Relaxed point defects in InPMgTe (Pmn21)

Each is one defect in a periodic cell, named by the atoms that it adds and removes. Nearby atoms may have rearranged, and its site needn't be the most stable one. Unless it was free, the lattice is the bulk crystal's, which may come from another functional.

Mg in place of one P atom (In12Mg13P11Te12, charge +2, atomic moments summing to 0.5 μB), loosely relaxed in r2SCAN+rVV10:
48
Lattice="0 7.7166 -7.0362 0 7.7166 7.0362 12.8023 0 0" pbc="T T T"
P 4.313 8.413 -4.333
P 8.48 8.403 -4.335
Mg 4.391 10.824 -3.699
Mg 8.425 10.819 -3.709
Mg 0.001 10.233 -3.507
In 6.392 7.315 -3.348
In 2.006 7.784 -3.295
In 10.783 7.776 -3.299
Te 0.007 3.558 -1.138
Te 4.212 3.079 -0.934
Te 8.599 3.075 -0.938
Te 4.385 10.757 -0.91
Te 8.418 10.759 -0.919
P 6.401 7.045 -0.823
P 2.133 7.119 -0.763
P 10.673 7.124 -0.764
Te 0 10.822 -0.726
Mg 2.301 12.31 -0.334
Mg 10.5 12.308 -0.328
Mg 6.406 4.613 -0.23
Mg 6.403 12.432 -0.067
Mg 2.245 4.731 -0.002
Mg 10.566 4.733 -0.016
In 4.281 0.453 0.189
In 8.517 0.451 0.187
In 4.296 8.097 0.174
In 8.509 8.099 0.167
In 0.005 8.08 0.269
Mg 0.003 13.957 0.915
Te 2.104 12.682 2.504
Te 10.708 12.673 2.504
Te 6.407 4.783 2.554
Te 2.02 4.415 2.742
Te 10.792 4.418 2.729
P 4.228 8.4 2.706
P 8.566 8.397 2.698
Te 6.404 12.33 2.692
P 12.797 8.344 2.898
Mg 0.008 10.93 3.08
Mg 4.162 10.846 3.325
Mg 8.644 10.841 3.322
In 2.211 7.125 3.601
In 10.582 7.124 3.6
In 6.397 7.412 3.684
In 12.799 8.579 5.752
P 6.398 7.106 6.213
P 10.754 7.11 6.25
P 2.044 7.112 6.251

Mg in place of one P atom (In12Mg13P11Te12, charge +4, atomic moments summing to 0.5 μB), loosely relaxed in r2SCAN+rVV10:
48
Lattice="0 7.7166 -7.0362 0 7.7166 7.0362 12.8023 0 0" pbc="T T T"
P 4.333 8.508 -4.423
P 8.492 8.508 -4.412
Te 6.396 4.749 -4.328
Mg 4.448 10.866 -3.6
Mg 8.349 10.864 -3.588
In 6.41 7.45 -3.376
Mg 0.001 11.288 -3.325
In 2.823 7.09 -3.079
In 10.011 7.089 -3.079
Te 4.21 3.002 -0.997
Te 8.585 3.001 -0.998
Te 0 3.619 -0.959
P 6.395 6.982 -0.878
Te 4.427 10.672 -0.868
Te 8.388 10.662 -0.86
P 10.602 7.049 -0.688
P 2.206 7.082 -0.698
Te 12.8 10.908 -0.649
Mg 10.384 12.357 -0.588
Mg 2.415 12.338 -0.545
Mg 6.397 4.534 -0.321
Mg 2.33 4.681 -0.021
Mg 10.476 4.652 0.007
Mg 6.411 12.378 -0.039
In 4.296 0.382 0.105
In 8.505 0.386 0.114
In 4.376 8.034 0.235
In 8.432 8.018 0.227
In -0.001 8.052 0.284
Mg 12.798 13.718 0.587
Te 2.08 12.587 2.397
Te 10.705 12.58 2.386
Te 6.403 4.778 2.467
Te 2.228 4.627 2.735
P 4.314 8.442 2.71
P 8.483 8.443 2.701
Te 10.567 4.641 2.765
P 0.002 8.443 2.926
Mg 4.229 10.867 3.265
Mg 8.559 10.866 3.26
Mg 12.793 10.971 3.312
In 2.254 7.321 3.629
In 10.548 7.345 3.631
In 6.403 7.362 3.698
In 0.007 8.629 5.751
P 6.405 7.016 6.2
P 2.055 7.11 6.236
P 10.746 7.134 6.238

Mg in place of one P atom (In12Mg13P11Te12, charge -2, atomic moments summing to 0.4 μB), relaxed in r2SCAN+rVV10:
48
Lattice="0 7.7166 -7.0362 0 7.7166 7.0362 12.8023 0 0" pbc="T T T"
Mg 12.774 6.647 -4.546
P 8.464 8.345 -4.422
P 4.335 8.357 -4.415
Mg 0.002 10.076 -3.912
Mg 4.295 10.78 -3.806
Mg 8.515 10.768 -3.811
In 6.399 7.304 -3.442
In 2.052 8.068 -3.228
In 10.745 8.115 -3.206
Te -0.001 3.17 -1.156
Te 0.012 10.718 -1.004
Te 4.278 10.765 -0.989
Te 8.53 10.757 -0.99
Te 8.543 3.046 -0.928
Te 4.254 3.055 -0.927
P 6.403 7.052 -0.894
P 2.19 7.064 -0.834
P 10.613 7.061 -0.833
Mg 2.119 12.365 -0.295
Mg 10.692 12.352 -0.301
Mg 6.401 4.638 -0.219
Mg 10.678 4.65 -0.185
Mg 2.117 4.653 -0.18
Mg 6.407 12.33 -0.205
In 4.232 0.319 0.097
In 8.578 0.306 0.094
In 0 8.047 0.113
In 4.29 8.086 0.128
In 8.516 8.082 0.135
In 0.003 0.606 0.205
Te 2.125 12.446 2.5
Te 10.661 12.425 2.491
Te 2.014 4.479 2.591
Te 10.793 4.477 2.585
Te 6.406 4.706 2.564
P -0.001 8.289 2.632
Te 6.402 12.284 2.59
P 4.264 8.381 2.65
P 8.531 8.369 2.658
Mg 12.795 10.746 3.081
Mg 4.2 10.79 3.338
Mg 8.597 10.775 3.341
In 2.147 7.219 3.562
In 10.654 7.213 3.562
In 6.393 7.375 3.646
P 2.107 7.083 6.09
P 10.707 7.072 6.088
P 6.402 7.037 6.166

Mg in place of one Te atom (In12Mg13P12Te11, charge +2), relaxed in r2SCAN+rVV10:
48
Lattice="0 7.7166 -7.0362 0 7.7166 7.0362 12.8023 0 0" pbc="T T T"
P 4.298 8.334 -4.379
P 8.524 8.34 -4.385
P 0.014 8.461 -4.228
Mg 4.329 10.735 -3.685
Mg 8.456 10.736 -3.681
In 2.212 7.309 -3.356
In 6.414 7.271 -3.392
In 10.616 7.325 -3.357
Mg 0.133 10.486 -2.329
Te 4.187 3.064 -0.856
Te 8.604 3.068 -0.878
Te 12.783 3.148 -0.888
P 6.408 7.039 -0.856
Te 4.205 10.771 -0.899
Te 8.559 10.782 -0.895
P 2.106 7.144 -0.809
P 10.71 7.152 -0.811
Mg 6.399 4.604 -0.218
Mg 10.716 12.331 -0.22
Mg 2.084 12.341 -0.145
Mg 6.383 12.35 -0.125
Mg 2.172 4.749 -0.037
Mg 10.589 4.77 -0.017
In 0.006 8.448 0.008
In 4.286 0.356 0.128
In 8.531 0.358 0.122
In 4.297 8.095 0.131
In 8.515 8.107 0.125
In 0.006 0.319 0.151
Mg 12.759 3.071 1.799
Te 6.392 4.649 2.575
P 0.005 8.433 2.599
Te 6.389 12.305 2.648
Te 2.112 12.367 2.612
Te 10.681 12.393 2.552
P 4.268 8.336 2.673
P 8.534 8.353 2.667
Te 2.022 4.527 2.888
Te 10.739 4.554 2.883
Mg 12.775 10.82 3.314
Mg 4.243 10.75 3.391
Mg 8.562 10.775 3.363
In 2.106 7.402 3.639
In 10.695 7.415 3.625
In 6.407 7.301 3.651
P 2.12 7.042 6.182
P 6.406 7.039 6.18
P 10.695 7.047 6.167

Mg in place of one Te atom (In12Mg13P12Te11, charge +4), loosely relaxed in r2SCAN+rVV10:
48
Lattice="0 7.7166 -7.0362 0 7.7166 7.0362 12.8023 0 0" pbc="T T T"
P 4.321 8.436 -4.393
P 8.492 8.428 -4.384
P 0.003 8.39 -4.343
Mg 4.221 10.863 -3.813
Mg 8.569 10.856 -3.805
In 2.267 7.264 -3.579
In 10.545 7.253 -3.561
In 6.404 7.332 -3.39
Mg 0.005 8.525 -1.855
Te 4.12 10.77 -1.035
Te 8.623 10.766 -1.026
Te 4.325 3.126 -0.94
Te 8.481 3.142 -0.918
P 6.4 7.1 -0.861
P 2.039 7.286 -0.901
P 10.775 7.289 -0.886
Te 12.797 3.158 -0.791
Mg 2.257 4.77 -0.358
Mg 6.371 12.329 -0.398
Mg 10.549 4.78 -0.313
Mg 6.392 4.721 -0.078
Mg 2.489 12.601 0.02
Mg 10.23 12.608 0.044
In 12.794 0.386 0.054
In 4.36 0.482 0.117
In 8.441 0.492 0.123
In 4.302 8.169 0.151
In 8.499 8.17 0.155
In 0.02 7.129 0.776
Mg 0.01 3.177 2.217
Te 6.429 12.471 2.414
Te 2.142 4.848 2.474
Te 10.665 4.816 2.519
Te 6.396 4.703 2.675
P 4.277 8.444 2.66
P 8.531 8.44 2.664
Te 2.151 12.294 2.684
Te 10.694 12.29 2.687
P 12.798 8.357 2.908
Mg 4.438 10.841 3.34
Mg 0.023 10.784 3.428
Mg 8.411 10.836 3.362
In 6.403 7.397 3.616
In 2.23 7.426 3.758
In 10.571 7.409 3.759
P 6.401 7.084 6.131
P 2.178 7.172 6.26
P 10.611 7.163 6.263

Mg in place of one Te atom (In12Mg13P12Te11, charge -2), loosely relaxed in r2SCAN+rVV10:
48
Lattice="0 7.7166 -7.0362 0 7.7166 7.0362 12.8023 0 0" pbc="T T T"
In 0 7.12 -6.363
P 4.266 8.334 -4.387
P 8.536 8.328 -4.378
P 0.001 8.529 -3.898
Mg 4.261 10.733 -3.649
Mg 8.558 10.726 -3.641
In 6.397 7.292 -3.426
In 2.194 7.264 -3.272
In 10.607 7.26 -3.264
Mg 0.024 10.735 -2.248
Te 12.8 3.181 -0.958
Te 4.29 3.124 -0.852
P 6.396 7.137 -0.878
Te 4.067 10.89 -0.873
Te 8.74 10.892 -0.864
Te 8.511 3.112 -0.845
P 2.136 7.105 -0.761
P 10.644 7.092 -0.752
Mg 1.644 12.5 -0.292
Mg 11.172 12.486 -0.293
In 12.777 8.672 -0.161
Mg 6.4 12.319 -0.213
Mg 2.142 4.723 -0.117
Mg 6.404 4.734 -0.135
Mg 10.655 4.711 -0.101
In 8.529 0.345 0.105
In 4.273 0.358 0.096
In 4.259 8.17 0.089
In 8.526 8.176 0.09
Mg 0.011 2.802 1.691
P 12.791 8.344 2.507
P 4.279 8.346 2.638
P 8.507 8.372 2.642
Te 2.15 12.321 2.552
Te 6.405 12.307 2.598
Te 10.667 12.328 2.55
Te 2.016 4.493 2.749
Te 6.413 4.615 2.66
Te 10.808 4.484 2.767
Mg 0.004 10.723 3.284
Mg 4.257 10.749 3.399
Mg 8.558 10.768 3.408
In 2.08 7.412 3.636
In 10.698 7.409 3.635
In 6.397 7.346 3.656
P 2.169 7.196 6.138
P 10.631 7.181 6.139
P 6.398 7.045 6.189

Mg in place of one Te atom (In12Mg13P12Te11, charge -4), loosely relaxed in r2SCAN+rVV10:
48
Lattice="0 7.7166 -7.0362 0 7.7166 7.0362 12.8023 0 0" pbc="T T T"
In 12.581 7.163 -6.07
P 4.289 8.315 -4.395
P 8.486 8.386 -4.44
Mg 4.216 10.696 -3.662
Mg 8.511 10.745 -3.715
In 10.739 7.178 -3.619
P 0.184 8.797 -3.627
In 6.431 7.368 -3.442
In 2.236 7.383 -3.191
Mg 0.522 10.747 -2.007
P 10.633 7.084 -0.961
Te 4.314 3.121 -0.869
Te 8.509 3.091 -0.919
Te 12.768 3.165 -0.877
P 6.406 7.15 -0.894
Te 3.933 10.907 -0.877
Te 8.652 10.87 -0.943
P 2.156 7.073 -0.689
Mg 11.181 12.344 -0.338
Mg 6.421 4.738 -0.18
Mg 6.332 12.287 -0.247
Mg 2.158 4.689 -0.143
Mg 10.627 4.768 -0.15
In 12.701 8.609 -0.146
Mg 1.606 12.744 -0.127
In 8.598 8.14 0.037
In 4.22 0.327 0.081
In 8.458 0.318 0.078
In 4.269 8.158 0.116
Mg 0.052 2.914 1.831
Te 10.673 11.91 2.44
P 0.029 8.256 2.535
Te 6.346 4.599 2.616
P 8.526 8.267 2.605
P 4.327 8.462 2.636
Te 6.426 12.336 2.562
Te 10.726 4.544 2.667
Te 2.099 4.612 2.715
Te 2.1 12.366 2.665
Mg 8.494 10.64 3.338
Mg 0.04 10.59 3.36
Mg 4.266 10.839 3.389
In 6.388 7.32 3.61
In 2.175 7.422 3.657
In 10.731 7.384 3.672
P 6.327 7.004 6.151
P 10.573 7.076 6.173
P 2.014 7.388 6.19

Mg in place of one Te atom (In12Mg13P12Te11, charge +1, atomic moments summing to 0.4 μB), relaxed in r2SCAN+rVV10:
48
Lattice="0 7.7166 -7.0362 0 7.7166 7.0362 12.8023 0 0" pbc="T T T"
P 4.288 8.34 -4.367
P 8.521 8.341 -4.369
P 0.006 8.467 -4.204
Mg 4.314 10.73 -3.624
Mg 8.485 10.729 -3.619
In 6.406 7.273 -3.386
In 2.199 7.289 -3.344
In 10.614 7.293 -3.345
Mg 0.044 10.559 -2.238
Te 4.241 3.06 -0.884
Te 8.563 3.054 -0.891
Te 12.796 3.149 -0.878
P 2.118 7.076 -0.81
P 6.402 7.075 -0.843
P 10.684 7.079 -0.811
Te 4.12 10.817 -0.847
Te 8.676 10.824 -0.843
Mg 1.8 12.348 -0.257
Mg 11.018 12.33 -0.281
Mg 6.405 4.64 -0.183
Mg 6.395 12.318 -0.151
In 12.799 8.466 -0.08
Mg 2.217 4.711 -0.033
Mg 10.574 4.718 -0.031
In 4.286 0.363 0.137
In 8.519 0.356 0.134
In 4.262 8.107 0.116
In 8.539 8.113 0.115
In -0.001 0.324 0.161
Mg 12.788 3.067 1.833
Te 2.104 12.374 2.545
Te 10.697 12.382 2.528
Te 6.399 4.625 2.613
P 12.799 8.421 2.564
Te 6.398 12.308 2.637
P 4.262 8.338 2.668
P 8.534 8.344 2.667
Te 2.047 4.547 2.865
Te 10.739 4.557 2.856
Mg 8.575 10.773 3.344
Mg 12.795 10.806 3.309
Mg 4.229 10.764 3.352
In 2.085 7.424 3.648
In 10.71 7.426 3.647
In 6.401 7.311 3.656
P 6.399 7.024 6.187
P 2.13 7.073 6.187
P 10.675 7.062 6.183

Mg in place of one Te atom (In12Mg13P12Te11, charge +3, atomic moments summing to 0.5 μB), loosely relaxed in r2SCAN+rVV10:
48
Lattice="0 7.7166 -7.0362 0 7.7166 7.0362 12.8023 0 0" pbc="T T T"
P 4.322 8.434 -4.439
P 8.48 8.432 -4.435
P 0 8.388 -4.258
Mg 4.289 10.839 -3.782
Mg 8.531 10.837 -3.782
In 2.299 7.267 -3.521
In 10.504 7.261 -3.521
In 6.399 7.356 -3.414
Mg 12.797 8.441 -1.694
Te 4.304 3.147 -0.971
Te 8.505 3.15 -0.963
Te 4.163 10.798 -1.01
Te 8.616 10.8 -1.009
P 6.395 7.129 -0.883
P 2.097 7.255 -0.925
P 10.699 7.257 -0.924
Te 0 3.177 -0.728
Mg 6.39 12.366 -0.352
Mg 2.268 4.79 -0.253
Mg 6.401 4.731 -0.157
Mg 10.538 4.793 -0.242
Mg 2.483 12.631 -0.018
Mg 10.297 12.63 -0.02
In 12.797 0.41 0.141
In 4.351 0.5 0.076
In 8.445 0.5 0.079
In 4.286 8.169 0.127
In 8.507 8.172 0.126
In 0.003 6.709 0.861
Mg 0.01 3.166 2.284
Te 6.412 12.47 2.444
Te 6.411 4.713 2.601
Te 2.181 4.795 2.595
Te 10.64 4.794 2.606
P 4.268 8.434 2.644
P 8.531 8.437 2.643
Te 2.113 12.311 2.641
Te 10.704 12.308 2.634
P 12.799 8.434 2.734
Mg 4.382 10.84 3.299
Mg 8.438 10.841 3.307
Mg 0.008 10.79 3.492
In 6.401 7.397 3.589
In 2.155 7.485 3.72
In 10.642 7.487 3.72
P 6.398 7.093 6.103
P 2.154 7.207 6.235
P 10.639 7.205 6.235

Mg in place of one Te atom (In12Mg13P12Te11, charge -1, atomic moments summing to 0.4 μB), loosely relaxed in r2SCAN+rVV10:
48
Lattice="0 7.7166 -7.0362 0 7.7166 7.0362 12.8023 0 0" pbc="T T T"
In 0.003 7.093 -6.46
P 4.267 8.345 -4.388
P 8.531 8.345 -4.381
P 12.801 8.459 -4.012
Mg 4.267 10.742 -3.649
Mg 8.545 10.74 -3.641
In 6.397 7.299 -3.424
In 2.203 7.274 -3.29
In 10.595 7.272 -3.286
Mg 0.007 10.665 -2.32
Te 12.798 3.15 -0.953
P 6.398 7.13 -0.874
Te 4.087 10.881 -0.869
Te 8.719 10.884 -0.861
Te 4.261 3.134 -0.83
Te 8.532 3.133 -0.834
P 2.128 7.13 -0.767
P 10.667 7.124 -0.763
Mg 6.399 12.346 -0.197
Mg 1.713 12.443 -0.234
Mg 11.093 12.448 -0.233
Mg 2.111 4.733 -0.106
Mg 6.399 4.726 -0.129
Mg 10.683 4.727 -0.101
In 12.793 8.613 -0.14
In 4.27 0.372 0.093
In 8.528 0.376 0.1
In 4.274 8.182 0.097
In 8.522 8.182 0.098
Mg 0.004 2.808 1.68
P 12.799 8.402 2.51
P 4.284 8.356 2.643
P 8.513 8.369 2.647
Te 2.172 12.332 2.586
Te 6.407 12.32 2.605
Te 10.645 12.336 2.586
Te 6.408 4.628 2.662
Te 1.995 4.492 2.785
Te 10.814 4.494 2.789
Mg 0.006 10.778 3.301
Mg 4.275 10.756 3.421
Mg 8.54 10.766 3.42
In 2.089 7.421 3.613
In 10.706 7.422 3.618
In 6.401 7.34 3.661
P 2.194 7.122 6.111
P 10.61 7.136 6.123
P 6.399 7.067 6.192

In in place of one P atom (In13Mg12P11Te12, charge -2), loosely relaxed in r2SCAN+rVV10:
48
Lattice="0 7.7166 -7.0362 0 7.7166 7.0362 12.8023 0 0" pbc="T T T"
P 4.281 8.305 -4.414
P 8.507 8.31 -4.413
In -0.001 8.779 -4.431
Mg 4.219 10.707 -3.77
Mg 8.579 10.713 -3.77
In 6.395 7.341 -3.464
In 2.07 7.35 -3.404
In 10.717 7.372 -3.4
Mg 0.003 11.218 -3.422
Te 0.003 3.075 -1.175
Te 4.272 10.739 -0.988
Te 8.551 10.743 -0.985
Te 4.279 3.047 -0.896
Te 8.528 3.045 -0.896
P 6.399 7.034 -0.914
P 2.178 7.009 -0.842
P 10.615 7.012 -0.841
Te 0.006 10.839 -0.703
Mg 2.072 4.59 -0.231
Mg 6.405 4.642 -0.172
Mg 10.733 4.591 -0.238
Mg 6.41 12.305 -0.215
Mg 2.216 12.397 -0.173
Mg 10.605 12.402 -0.163
In -0.001 0.351 0.002
In 4.247 0.326 0.1
In 8.553 0.324 0.1
In 12.799 8.008 0.061
In 4.282 8.064 0.096
In 8.512 8.069 0.098
Te 2.195 4.731 2.547
Te 10.61 4.725 2.542
Te 6.399 4.585 2.603
P 4.345 8.397 2.613
P 8.45 8.394 2.617
P 12.797 8.353 2.586
Te 2.24 12.321 2.581
Te 6.412 12.344 2.567
Te 10.574 12.334 2.589
Mg 0.002 10.82 3.081
Mg 4.319 10.767 3.368
Mg 8.504 10.765 3.37
In 2.189 7.383 3.531
In 10.606 7.376 3.531
In 6.396 7.265 3.632
P 2.173 7.038 6.03
P 10.63 7.04 6.03
P 6.4 7.013 6.16

In in place of one P atom (In13Mg12P11Te12, charge -1, atomic moments summing to 0.4 μB), loosely relaxed in r2SCAN+rVV10:
48
Lattice="0 7.7166 -7.0362 0 7.7166 7.0362 12.8023 0 0" pbc="T T T"
In 12.791 8.47 -4.458
P 4.349 8.366 -4.429
P 8.448 8.36 -4.432
Mg 4.294 10.763 -3.753
Mg 8.522 10.758 -3.76
In 6.398 7.302 -3.445
Mg 0.013 11.077 -3.414
In 10.553 7.444 -3.316
In 2.238 7.46 -3.32
Te 0.006 3.106 -1.2
Te 4.258 10.75 -0.973
Te 8.55 10.746 -0.977
Te 4.288 3.029 -0.92
Te 8.519 3.026 -0.921
P 6.396 7.035 -0.905
P 2.2 7 -0.811
P 10.594 6.996 -0.804
Te 0.007 10.786 -0.71
Mg 2.11 4.569 -0.243
Mg 6.404 4.633 -0.192
Mg 10.699 4.564 -0.245
Mg 6.406 12.309 -0.218
Mg 2.194 12.399 -0.161
Mg 10.616 12.394 -0.17
In 12.797 0.437 -0.109
In 4.25 0.326 0.084
In 8.547 0.321 0.08
In 12.8 7.972 0.078
In 4.298 8.082 0.119
In 8.495 8.08 0.118
Te 2.161 4.641 2.543
Te 10.659 4.632 2.542
Te 6.408 4.673 2.581
P 12.799 8.342 2.595
P 4.302 8.405 2.629
P 8.492 8.401 2.629
Te 6.407 12.332 2.567
Te 2.199 12.436 2.595
Te 10.611 12.427 2.584
Mg 0.005 10.832 3.053
Mg 4.258 10.803 3.342
Mg 8.554 10.797 3.342
In 2.172 7.331 3.533
In 10.624 7.325 3.527
In 6.396 7.34 3.637
P 2.159 7.037 6.035
P 10.64 7.034 6.031
P 6.397 7.012 6.152

In in place of one Te atom (In13Mg12P12Te11, charge +1), relaxed in r2SCAN+rVV10:
48
Lattice="0 7.7166 -7.0362 0 7.7166 7.0362 12.8023 0 0" pbc="T T T"
P 4.273 8.34 -4.396
P 8.534 8.339 -4.402
P 0.005 8.346 -4.298
Mg 4.273 10.729 -3.66
Mg 8.515 10.728 -3.66
In 2.177 7.255 -3.4
In 6.405 7.294 -3.432
In 10.633 7.257 -3.408
Te 4.335 3.064 -0.973
Te 8.489 3.051 -0.967
In 0.086 10.606 -0.996
P 2.19 6.909 -0.879
P 10.62 6.937 -0.883
P 6.406 7.106 -0.889
Te 4.012 10.776 -0.885
Te 8.717 10.795 -0.884
Te 12.797 3.15 -0.76
Mg 10.797 12.593 -0.266
Mg 6.413 4.691 -0.176
Mg 6.369 12.275 -0.249
Mg 2.014 12.664 -0.24
In 0.009 8.005 -0.056
Mg 2.275 4.587 -0.039
Mg 10.53 4.611 -0.045
In 4.337 0.422 0.105
In 8.472 0.397 0.101
In 4.244 8.054 0.097
In 8.56 8.078 0.096
In 12.794 0.387 0.163
Mg 12.794 3.079 2.256
P 12.799 8.4 2.539
Te 2.08 12.324 2.525
Te 6.399 12.348 2.533
Te 10.719 12.323 2.513
Te 6.393 4.602 2.618
P 4.283 8.358 2.621
P 8.52 8.361 2.625
Te 2.142 4.652 2.765
Te 10.645 4.653 2.758
Mg 4.265 10.783 3.272
Mg 8.535 10.786 3.274
Mg 12.798 10.758 3.421
In 6.402 7.309 3.615
In 2.108 7.438 3.588
In 10.691 7.433 3.594
P 6.394 6.993 6.142
P 10.655 7.236 6.129
P 2.149 7.289 6.125

In in place of one Te atom (In13Mg12P12Te11, charge +3), relaxed in r2SCAN+rVV10:
48
Lattice="0 7.7166 -7.0362 0 7.7166 7.0362 12.8023 0 0" pbc="T T T"
P 4.293 8.334 -4.388
P 8.519 8.359 -4.398
P 0.045 8.438 -4.254
Mg 4.323 10.755 -3.809
Mg 8.466 10.761 -3.739
In 2.218 7.265 -3.406
In 6.415 7.275 -3.419
In 10.635 7.368 -3.408
In 0.618 10.341 -2.019
Te 4.146 10.706 -1
Te 8.573 10.731 -0.959
Te 4.25 3.091 -0.858
Te 8.513 3.058 -0.948
P 6.397 7.051 -0.882
P 10.634 7.103 -0.867
Te 12.756 3.13 -0.836
P 2.137 7.108 -0.837
Mg 6.381 12.307 -0.271
Mg 6.413 4.649 -0.166
Mg 2.178 4.683 -0.096
Mg 10.506 4.708 -0.092
Mg 10.413 12.52 -0.125
Mg 2.478 12.577 0.024
In 4.324 0.418 0.117
In 8.492 0.403 0.113
In 0.012 0.335 0.157
In 12.766 7.821 0.232
In 4.313 8.073 0.167
In 8.483 8.092 0.153
Mg 12.69 3.117 1.959
Te 6.346 12.351 2.517
Te 6.388 4.692 2.602
Te 10.679 12.401 2.588
Te 10.628 4.666 2.733
P 4.265 8.368 2.677
P 8.514 8.409 2.663
P 12.796 8.385 2.675
Te 2.088 12.309 2.686
Te 2.057 4.59 2.785
Mg 8.491 10.833 3.309
Mg 4.293 10.77 3.409
Mg 12.728 10.786 3.364
In 10.628 7.405 3.643
In 2.142 7.385 3.657
In 6.405 7.351 3.653
P 6.398 7.031 6.163
P 2.148 7.131 6.188
P 10.672 7.135 6.174

In in place of one Te atom (In13Mg12P12Te11, charge -1), relaxed in r2SCAN+rVV10:
48
Lattice="0 7.7166 -7.0362 0 7.7166 7.0362 12.8023 0 0" pbc="T T T"
P 0.002 8.309 -4.512
P 4.27 8.359 -4.381
P 8.535 8.362 -4.381
Mg 12.791 10.789 -4.098
Mg 4.197 10.757 -3.634
Mg 8.608 10.761 -3.633
In 6.403 7.301 -3.417
In 2.11 7.361 -3.387
In 10.696 7.364 -3.39
In 12.789 10.638 -1.369
Te 8.451 3.057 -0.952
Te 0.003 3.061 -0.923
Te 4.352 3.056 -0.936
P 2.115 7.029 -0.874
P 10.69 7.03 -0.878
P 6.402 7.119 -0.867
Te 3.966 10.851 -0.856
Te 8.835 10.854 -0.856
Mg 2.181 4.621 -0.304
Mg 10.62 4.619 -0.316
Mg 6.398 12.273 -0.301
Mg 6.405 4.71 -0.085
In 0.004 0.351 0.005
Mg 1.674 12.519 -0.023
Mg 11.113 12.537 -0.035
In 4.295 0.375 0.114
In 8.507 0.382 0.114
In 4.212 8.112 0.071
In 8.591 8.108 0.067
In 0.002 8.301 0.066
Te 2.191 4.66 2.467
Te 10.602 4.67 2.452
Te 6.401 12.352 2.503
P 0.001 8.298 2.649
P 4.271 8.351 2.622
P 8.528 8.353 2.617
Te 6.401 4.578 2.706
Te 2.141 12.348 2.697
Te 10.674 12.35 2.691
Mg 0.005 10.709 3.319
Mg 4.303 10.758 3.32
Mg 8.507 10.764 3.304
In 2.133 7.292 3.6
In 6.401 7.325 3.612
In 10.667 7.3 3.593
P 2.181 7.09 6.134
P 10.621 7.109 6.129
P 6.403 7.014 6.153

In in place of one Te atom (In13Mg12P12Te11, charge -3), loosely relaxed in r2SCAN+rVV10:
48
Lattice="0 7.7166 -7.0362 0 7.7166 7.0362 12.8023 0 0" pbc="T T T"
P 4.267 8.394 -4.366
P 8.5 8.393 -4.397
P 12.772 8.48 -4.395
Mg 4.208 10.807 -3.68
Mg 8.516 10.807 -3.737
In 6.388 7.342 -3.393
In 10.665 7.387 -3.367
Mg 12.749 10.839 -3.425
In 2.083 7.43 -3.347
Te 0.002 2.983 -1.231
Te 8.548 10.782 -0.968
Te 4.327 3.05 -0.895
Te 8.504 3.058 -0.921
P 2.169 6.946 -0.861
P 10.644 6.956 -0.867
P 6.4 7.105 -0.851
Te 4.305 10.814 -0.908
In 0.08 10.76 -0.751
Mg 2.063 4.526 -0.275
Mg 10.757 4.537 -0.276
Mg 6.414 4.697 -0.181
Mg 6.447 12.33 -0.171
Mg 10.781 12.329 -0.228
Mg 2.101 12.367 -0.093
In 0.005 8.194 -0.015
In 4.277 0.362 0.129
In 8.54 0.356 0.106
In 12.801 0.454 0.087
In 4.211 8.107 0.105
In 8.594 8.093 0.086
Mg 0.006 10.759 2.12
Te 2.082 4.597 2.516
Te 10.65 4.616 2.506
Te 6.36 4.674 2.6
P 0.002 8.263 2.596
P 8.552 8.384 2.634
Te 6.402 12.338 2.62
Te 10.634 12.467 2.593
P 4.239 8.37 2.661
Te 2.166 12.458 2.708
Mg 8.602 10.8 3.337
Mg 4.225 10.784 3.364
In 2.092 7.273 3.647
In 10.701 7.307 3.62
In 6.4 7.38 3.624
P 6.404 7.027 6.171
P 2.164 7.055 6.202
P 10.652 7.055 6.163

In in place of one Te atom (In13Mg12P12Te11, charge +2, atomic moments summing to 0.5 μB), relaxed in r2SCAN+rVV10:
48
Lattice="0 7.7166 -7.0362 0 7.7166 7.0362 12.8023 0 0" pbc="T T T"
P 4.271 8.361 -4.407
P 8.509 8.361 -4.396
P 0.003 8.363 -4.305
Mg 4.294 10.784 -3.768
Mg 8.489 10.759 -3.711
In 2.196 7.241 -3.468
In 6.394 7.308 -3.419
In 10.608 7.334 -3.389
In 1.06 9.996 -1.836
Te 4.285 10.767 -0.954
Te 4.179 3.108 -0.914
Te 8.528 3.061 -0.935
P 6.358 7.034 -0.888
P 10.596 7.059 -0.855
P 2.046 7.242 -0.894
Te 8.573 10.732 -0.931
Te 12.763 3.126 -0.739
Mg 6.374 4.616 -0.201
Mg 2.138 4.807 -0.173
Mg 6.459 12.387 -0.194
Mg 10.52 12.435 -0.147
Mg 2.358 12.502 -0.096
Mg 10.538 4.694 -0.037
In 4.275 0.425 0.096
In 8.488 0.401 0.113
In 4.265 8.069 0.128
In 8.459 8.059 0.135
In 12.78 0.309 0.153
In 12.615 8.198 0.202
Mg 12.799 3.11 2.183
Te 2.166 4.714 2.625
Te 6.406 4.661 2.581
P 4.255 8.375 2.646
Te 2.067 12.277 2.605
Te 6.378 12.363 2.572
Te 10.686 12.367 2.59
P 8.498 8.382 2.653
P 12.755 8.407 2.72
Te 10.649 4.646 2.757
Mg 8.512 10.799 3.323
Mg 4.285 10.774 3.354
Mg 12.727 10.781 3.477
In 6.381 7.326 3.624
In 2.117 7.401 3.625
In 10.616 7.377 3.645
P 2.117 7.113 6.161
P 6.377 7.073 6.15
P 10.645 7.088 6.176
